Relaxed surfaces of BIn5Zr30Bi18 (P-31m)

Miller indices refer to the conventional cell with roughly a = 8.9 Å, c = 18.0 Å. A slab's termination, or an adsorbate's site, needn't be the most stable one. Unless it was free, the lattice is the bulk crystal's, which may come from another functional.

A (10-10) slab (2 B, 36 Bi, 10 In and 60 Zr atoms), relaxed in r2SCAN:
108
Lattice="8.8939 0 0 0 18.0116 0 0 0 28.8466" pbc="T T F"
Bi 6.3 7.518 7.419
Bi 2.594 10.493 7.419
Bi 6.314 1.528 7.458
Bi 2.604 4.442 7.461
Bi 6.29 13.569 7.461
Bi 2.58 16.483 7.458
Zr 0.02 3.004 8.225
Zr 8.888 5.995 8.239
Zr 0 9.006 8.218
Zr 0.006 12.017 8.239
Zr 8.874 15.008 8.225
Zr 0 0 8.252
Zr 5.849 4.551 8.302
Zr 2.997 7.492 8.334
Zr 5.897 10.52 8.334
Zr 3.045 13.461 8.302
Zr 3.342 1.173 8.761
Zr 5.552 16.838 8.761
In 4.436 6.023 10.412
In 4.447 9.006 10.39
In 4.458 11.989 10.412
In 4.456 3.141 10.458
In 4.438 14.871 10.458
B 4.447 0 10.605
Zr 6.639 1.295 10.615
Zr 1.902 4.522 10.587
Zr 6.931 7.504 10.579
Zr 1.962 10.507 10.579
Zr 6.992 13.49 10.587
Zr 2.255 16.716 10.615
Bi 0.934 1.544 10.685
Bi 7.777 4.466 10.656
Bi 1.039 7.505 10.663
Bi 7.855 10.507 10.663
Bi 1.117 13.545 10.656
Bi 7.96 16.468 10.685
Zr 3.403 1.312 12.451
Zr 5.491 16.7 12.451
Zr 5.64 4.535 12.75
Zr 3.266 7.508 12.679
Zr 5.628 10.503 12.679
Zr 3.254 13.477 12.75
Zr 0 0 13.203
Zr 8.87 3.036 13.196
Zr 8.882 5.998 13.187
Zr 0 9.006 13.192
Zr 0.012 12.014 13.187
Zr 0.024 14.976 13.196
Bi 2.729 4.492 13.491
Bi 6.178 7.506 13.548
Bi 2.716 10.506 13.548
Bi 6.165 13.52 13.491
Bi 6.225 1.547 13.648
Bi 2.669 16.465 13.648
Bi 1.778 1.547 15.198
Bi 7.116 16.465 15.198
Bi 1.731 7.506 15.299
Bi 7.163 10.506 15.299
Bi 7.176 4.492 15.356
Bi 1.718 13.52 15.356
Zr 4.447 0 15.643
Zr 4.423 3.036 15.65
Zr 4.435 5.998 15.66
Zr 4.447 9.006 15.655
Zr 4.459 12.014 15.66
Zr 4.47 14.976 15.65
Zr 1.193 4.535 16.097
Zr 7.701 13.477 16.097
Zr 7.713 7.508 16.168
Zr 1.181 10.503 16.168
Zr 7.85 1.312 16.395
Zr 1.044 16.7 16.395
B 0 0 18.242
Zr 2.192 1.295 18.231
Bi 5.381 1.544 18.162
Bi 3.33 4.466 18.191
Bi 5.486 7.505 18.183
Bi 3.408 10.507 18.183
Bi 5.564 13.545 18.191
Bi 3.513 16.468 18.162
Zr 6.702 16.716 18.231
Zr 6.349 4.522 18.259
Zr 2.485 7.504 18.267
Zr 6.409 10.507 18.267
Zr 2.545 13.49 18.259
In 0.009 3.141 18.388
In 8.883 6.023 18.434
In 0.011 11.989 18.434
In 8.885 14.871 18.388
In 0 9.006 18.456
Zr 7.789 1.173 20.086
Zr 1.105 16.838 20.086
Zr 1.402 4.551 20.545
Zr 7.444 7.492 20.512
Zr 1.45 10.52 20.512
Zr 7.492 13.461 20.545
Zr 4.447 0 20.595
Zr 4.467 3.004 20.622
Zr 4.441 5.995 20.607
Zr 4.447 9.006 20.629
Zr 4.453 12.017 20.607
Zr 4.427 15.008 20.622
Bi 1.867 1.528 21.389
Bi 7.051 4.442 21.386
Bi 1.853 7.518 21.427
Bi 7.041 10.493 21.427
Bi 1.843 13.569 21.386
Bi 7.027 16.483 21.389

A (0001) slab (1 B, 18 Bi, 5 In and 30 Zr atoms), relaxed in r2SCAN with the first 27 atoms held:
54
Lattice="8.8939 0 0 -4.4469 7.7023 0 0 0 31.5246" pbc="T T F"
In 0 0 12.118
Zr 4.447 2.567 12.079
Zr 0 5.135 12.079
Bi 3.366 0 13.522
Bi -1.683 2.915 13.522
Bi 2.764 4.787 13.522
Zr 6.368 0 13.552
Zr 1.263 2.187 13.552
Zr -3.184 5.515 13.552
In 0 0 15.042
Zr 4.447 2.567 15.043
Zr 0 5.135 15.043
Zr 2.475 0 16.541
Bi 5.467 0 16.546
Zr -1.237 2.143 16.541
Bi 1.713 2.968 16.546
Bi -2.734 4.735 16.546
Zr 3.209 5.559 16.541
In 0 0 18.052
Zr 4.447 2.567 18.052
Zr 0 5.135 18.052
Bi 3.427 0 19.557
Zr 6.419 0 19.563
Zr 1.237 2.143 19.563
Bi -1.713 2.968 19.557
Bi 2.734 4.735 19.557
Zr -3.209 5.559 19.563
Bi 3.494 0 7.428
Bi -1.747 3.026 7.428
Bi 2.7 4.677 7.428
Zr 6.931 0 7.991
Zr 0.982 1.7 7.991
Zr -3.465 6.002 7.991
Zr 4.447 2.567 8.983
Zr 0 5.135 8.983
B 0 0 9.284
Zr 2.267 0 10.404
Zr -1.133 1.963 10.404
Zr 3.314 5.739 10.404
Bi 5.35 0 10.589
Bi 1.772 3.069 10.589
Bi -2.675 4.633 10.589
Zr 4.447 2.567 21.039
Zr 0 5.135 21.039
In 0 0 21.133
Zr 2.599 0 22.399
Zr -1.299 2.251 22.399
Zr 3.147 5.452 22.399
Bi 5.617 0 22.954
Bi 1.638 2.838 22.954
Bi -2.808 4.864 22.954
Zr 4.447 2.567 23.807
Zr 0 5.135 23.807
In 0 0 24.446

A (10-11) slab (2 B, 36 Bi, 10 In and 60 Zr atoms), relaxed in r2SCAN with the first 45 atoms held:
108
Lattice="8.8939 0 0 4.4469 19.5894 0 0 0 29.381" pbc="T T F"
Bi 5.347 17.982 11.757
Zr 3.209 4.705 12.126
Bi 10.577 11.299 12.07
Zr 8.894 6.261 12.33
Zr 4.447 12.763 12.318
Zr 9.986 14.656 12.392
In 8.894 19.386 12.358
Bi 2.734 7.803 12.554
Zr 1.921 1.115 12.921
Bi 7.813 1.087 12.909
Zr 5.684 7.484 13.314
Bi 7.12 13.932 13.366
Zr 7.802 16.978 13.385
In 4.447 2.485 13.507
Zr 8.894 9.028 13.513
Zr 4.447 15.551 13.51
Bi 6.13 10.563 13.791
Bi 1.02 3.868 14.099
Zr 6.922 3.863 14.096
Zr 3.184 10.249 14.449
Bi 10.668 16.774 14.582
In 4.447 5.252 14.691
Zr 8.894 11.753 14.678
Zr 4.447 18.34 14.703
Bi 11.567 13.319 14.799
Zr 5.71 0.255 14.932
Zr 1.972 6.641 15.285
Bi 7.874 6.636 15.282
Bi 7.211 19.53 15.59
Zr 8.894 1.476 15.868
In 4.447 8.019 15.874
Zr 8.894 14.542 15.871
Zr 5.539 13.115 15.996
Bi 6.221 16.162 16.015
Zr 3.209 3.02 16.067
Zr 6.972 9.389 16.46
Bi 9.974 9.417 16.472
Bi 6.16 2.701 16.827
In 4.447 10.707 17.023
Zr 12.249 15.437 16.989
Zr 8.894 4.242 17.051
Zr 8.894 17.33 17.063
Zr 5.684 5.799 17.255
Bi 11.658 18.794 17.311
Bi 7.994 12.111 17.624
Bi 1.731 0.087 7.439
Zr 4.336 1.597 7.929
Zr 1.333 3.142 8.016
Bi 7.256 3.271 8.165
In 8.883 10.856 8.233
Bi 3.385 9.557 8.269
Zr 6.398 9.334 8.461
Bi 10.769 19.032 8.817
Zr 4.64 17.597 8.935
Zr 4.478 4.331 8.994
Zr 7.701 6.272 9.127
In 8.744 13.589 9.201
Bi 5.644 12.307 9.324
Zr 9.88 16.186 9.326
Bi 1.749 5.82 9.399
Zr 11.404 12.263 9.504
Zr 7.769 18.587 9.949
Zr 8.897 0.777 9.982
Zr 4.519 7.239 10.054
Zr 10.031 8.801 10.125
Bi 2.78 2.19 10.357
Bi 3.591 15.067 10.401
Zr 6.946 15.42 10.701
Zr 5.83 1.975 10.793
Bi 7.218 8.543 11.049
Zr 8.91 3.498 11.106
Zr 4.458 9.99 11.234
Zr 7.726 11.571 11.335
B 8.923 16.625 11.309
Bi 6.195 5.031 11.396
Zr 11.127 17.78 11.715
Zr 11.105 12.308 17.661
Bi 2.692 5.47 18.005
B 4.421 13.46 18.073
Zr 5.615 18.534 18.069
Zr 4.453 0.503 18.175
Bi 1.7 1.982 18.344
Zr 8.884 7 18.285
Zr 3.08 8.536 18.584
Zr 6.405 14.666 18.675
Bi 6.127 8.3 19.026
Bi 9.744 15.021 18.973
Zr 7.768 1.693 19.223
Zr 4.42 3.282 19.312
Zr 8.898 9.726 19.399
Zr 5.582 11.491 19.434
Bi 7.168 4.693 19.933
Zr 10.817 17.831 19.881
Zr 3.441 13.886 20.049
Bi 7.699 17.77 20.063
In 4.585 16.46 20.163
Zr 1.205 4.227 20.333
Zr 4.441 6.165 20.386
Zr 8.707 12.497 20.445
Bi 2.577 11.05 20.561
Zr 2.526 1.157 20.945
In 4.417 19.138 21.1
Bi 5.575 1.011 21.16
Bi 1.658 7.262 21.198
Zr 7.581 7.363 21.389
Zr 4.584 8.904 21.448
Bi 7.179 10.414 21.947
In 8.976 2.309 22.239

A (10-12) slab (2 B, 36 Bi, 10 In and 60 Zr atoms), relaxed in r2SCAN:
108
Lattice="8.8939 0 0 0 23.7007 0 0 0 26.742" pbc="T T F"
Bi 3.459 3.202 7.521
Bi 2.848 11.078 7.702
In 0.194 4.606 7.784
In 4.169 16.223 7.948
Bi 1.763 22.727 7.92
Zr 6.409 3.613 7.973
Zr 7.409 7.029 8.093
Zr 4.333 8.529 8.636
Zr 4.37 0.487 8.685
Zr 0.147 12.25 8.729
Zr 5.347 18.83 8.716
Zr 0.208 20.301 8.754
Bi 7.06 9.916 8.886
Bi 6.297 21.692 8.953
Zr 1.235 2.048 9.144
Zr 3.163 13.819 9.216
Bi 8.03 17.428 9.282
Bi 6.088 13.655 9.424
Zr 2.39 5.617 9.525
Bi 7.277 1.392 9.579
Bi 5.298 5.772 9.575
Zr 1.296 9.535 9.818
Zr 2.486 17.831 9.771
Zr 3.351 21.02 10.043
In 0.035 6.904 10.38
Zr 0.035 14.678 10.43
Zr 4.492 2.843 10.506
Zr 4.465 10.795 10.463
Zr -0.001 22.575 10.544
B 4.449 18.802 10.786
Zr 7.639 4.322 10.896
Zr 5.53 16.594 11.006
Bi 2.727 0.338 11.161
Bi 1.695 12.202 11.26
Zr 6.392 8.026 11.38
Zr 6.755 19.704 11.412
Bi 3.359 7.986 11.474
Zr 7.538 11.708 11.491
Bi 0.961 19.819 11.588
Zr 5.709 23.5 11.644
Bi 1.674 3.749 11.701
Bi 2.729 15.579 11.719
Zr 4.486 13.077 12.29
Zr 8.875 1.198 12.365
Zr 4.421 5.138 12.425
In 8.85 9.147 12.362
Zr 8.881 16.981 12.395
In 4.532 20.987 12.594
Bi 7.093 14.53 12.875
Zr 3.34 18.41 12.929
Bi 6.219 2.612 13.055
Zr 1.172 6.572 13.063
Bi 5.523 10.285 13.339
Zr 2.506 10.238 13.384
Zr 1.941 22.144 13.359
Bi 7.818 22.098 13.404
Zr 3.275 2.11 13.679
Bi 7.121 6.07 13.687
Zr 1.107 13.972 13.813
Bi 6.248 17.853 13.867
In 8.808 11.396 14.148
Zr 0.026 3.544 14.317
Zr 4.46 15.401 14.347
Zr 4.465 7.484 14.377
In 4.491 23.235 14.381
Zr 8.855 19.305 14.452
Bi 2.773 4.933 15.041
Bi 1.718 16.804 15.023
Zr 7.632 8.882 15.098
Bi 3.486 12.564 15.154
Bi 1.088 0.696 15.268
Zr 6.586 12.679 15.33
Zr 5.803 20.674 15.251
Zr 6.949 0.656 15.362
Bi 2.752 20.181 15.482
Bi 1.72 8.344 15.581
Zr 7.81 15.789 15.736
Zr 5.702 4.359 15.846
B 8.892 13.58 15.956
Zr 8.849 5.838 16.236
Zr 4.448 9.808 16.198
Zr 4.412 17.704 16.312
Zr 8.876 21.587 16.279
In 4.412 1.778 16.362
Zr 1.096 11.362 16.699
Zr 3.151 22.848 16.924
Zr 1.961 14.551 16.971
Bi 8.043 2.909 17.167
Zr 2.056 3.065 17.217
Bi 6.064 7.289 17.163
Bi 7.253 18.727 17.318
Bi 5.31 14.955 17.46
Zr 1.284 18.564 17.526
Zr 3.212 6.634 17.598
Bi 7.044 10.69 17.789
Bi 6.281 22.466 17.856
Zr 4.239 12.081 17.988
Zr 7.994 13.552 18.026
Zr 4.3 20.132 18.013
Zr 0.114 0.153 18.106
Zr 0.077 8.195 18.057
Zr 5.932 1.653 18.649
Zr 6.931 5.069 18.769
Bi 2.684 9.655 18.822
In 0.278 16.16 18.794
In 4.253 4.076 18.958
Bi 1.599 21.304 19.04
Bi 0.988 5.479 19.221
